Relaxed structures: Fm-3m RbBr(100) on Pbca HfO2(001)

2 cells of RbBr(100) on 1 of HfO2(001), with [011] along [100]; the film is strained by +3.9% and +2.8% in the plane and −0.5% along its normal. The learned potential PET-MAD placed the film on the substrate, for up to three pairs of terminations. DFT then relaxed up to 6 Å on each side of the interface, with the rest of the substrate held and the rest of the film rigid, and the same atoms of each slab alone.

The interface (12 Br, 28 Hf, 56 O and 12 Rb atoms), relaxed in r2SCAN+rVV10:
108
Lattice="5.037 0 0 0 9.9676 0 0 0 50.4" pbc="T T F"
O 2.62 4.955 6.556
O 4.933 9.943 6.558
O 0.306 2.807 6.819
O 2.214 7.791 6.819
Hf 3.788 3.776 7.582
Hf 3.769 8.76 7.584
Hf 0.967 1.214 7.758
Hf 1.555 6.196 7.757
O 2.897 2.089 8.165
O 4.663 7.073 8.164
O 0.092 4.8 8.882
O 2.43 9.782 8.883
O 2.598 4.78 9.061
O 4.961 9.766 9.061
O 0.425 2.192 9.52
O 2.095 7.175 9.519
Hf 3.688 1.139 10.034
Hf 3.872 6.123 10.031
Hf 1.298 3.841 10.416
Hf 1.223 8.825 10.417
O 3.108 2.874 10.912
O 4.449 7.86 10.912
O 2.475 0.21 11.462
O 0.046 5.194 11.462
O 4.986 0.265 11.632
O 2.572 5.249 11.632
O 0.662 2.902 12.212
O 1.856 7.885 12.212
Hf 3.807 3.836 12.674
Hf 3.749 8.819 12.674
Hf 1.288 1.148 13.04
Hf 1.23 6.132 13.04
O 3.181 2.082 13.502
O 4.375 7.066 13.502
O 2.506 4.749 14.1
O 0.012 9.733 14.1
O 5.025 4.749 14.222
O 2.531 9.733 14.222
O 0.662 2.082 14.819
O 1.856 7.066 14.819
Hf 3.807 1.148 15.281
Hf 3.749 6.132 15.281
Hf 1.288 3.836 15.647
Hf 1.23 8.819 15.647
O 3.181 2.902 16.109
O 4.375 7.885 16.109
O 2.506 0.234 16.706
O 0.012 5.218 16.706
O 5.025 0.234 16.829
O 2.531 5.218 16.829
O 0.662 2.902 17.426
O 1.856 7.885 17.426
Hf 3.807 3.836 17.888
Hf 3.749 8.819 17.888
Hf 1.288 1.148 18.254
Hf 1.23 6.132 18.254
O 3.181 2.082 18.716
O 4.375 7.066 18.716
O 2.469 4.718 19.297
O 0.067 9.69 19.287
O 4.991 4.767 19.474
O 2.581 9.765 19.474
O 0.601 2.1 19.997
O 1.918 7.082 20.026
Hf 3.804 1.2 20.525
Hf 3.727 6.102 20.517
Hf 1.171 3.839 20.906
Hf 1.333 8.836 20.851
O 2.934 2.811 21.44
O 4.593 7.757 21.402
O 0.056 0.174 21.84
O 2.417 5.192 21.904
O 2.577 0.213 22.034
O 4.928 5.173 22.063
O 0.309 2.832 22.594
O 2.095 7.909 22.752
Hf 4.008 8.783 23.105
Hf 1.201 1.241 23.301
Hf 3.508 3.832 23.289
Hf 1.202 6.224 23.346
O 2.701 2.231 24.135
O 4.714 7.254 24.134
O 4.958 0.154 24.33
O 2.501 5.224 24.394
Br 0.076 3.854 25.592
Rb 3.725 1.081 26.648
Rb 3.703 6.57 26.658
Br 1.32 8.783 27.008
Br 3.657 1.367 30.164
Rb 1.127 3.786 30.17
Br 3.656 6.201 30.172
Rb 1.133 8.764 30.238
Rb 3.646 1.276 33.586
Br 1.127 3.768 33.586
Rb 3.646 6.26 33.586
Br 1.127 8.752 33.586
Br 3.646 1.276 36.995
Rb 1.127 3.768 36.995
Br 3.646 6.26 36.995
Rb 1.127 8.752 36.995
Rb 3.657 1.285 40.419
Br 1.12 3.767 40.412
Rb 3.657 6.269 40.419
Br 1.12 8.751 40.412
Br 3.644 1.274 43.815
Rb 1.127 3.768 43.813
Br 3.644 6.258 43.815
Rb 1.127 8.752 43.813

The strained slab of Fm-3m RbBr(100) alone (12 Br and 12 Rb atoms), relaxed in r2SCAN+rVV10:
24
Lattice="5.037 0 0 0 9.9676 0 0 0 30.24" pbc="T T F"
Rb 3.614 1.262 6.609
Br 1.091 3.752 6.593
Rb 3.612 6.252 6.609
Br 1.102 8.742 6.588
Br 3.631 1.26 10.003
Rb 1.114 3.75 9.983
Br 3.631 6.249 10.002
Rb 1.112 8.734 9.985
Rb 3.626 1.25 13.423
Br 1.108 3.741 13.423
Rb 3.626 6.233 13.423
Br 1.108 8.725 13.423
Br 3.626 1.25 16.832
Rb 1.108 3.741 16.832
Br 3.626 6.233 16.832
Rb 1.108 8.725 16.832
Br 1.101 3.741 20.249
Br 1.101 8.725 20.249
Rb 3.638 1.259 20.256
Rb 3.638 6.242 20.256
Rb 1.108 3.742 23.65
Rb 1.108 8.725 23.65
Br 3.624 1.248 23.652
Br 3.624 6.232 23.652
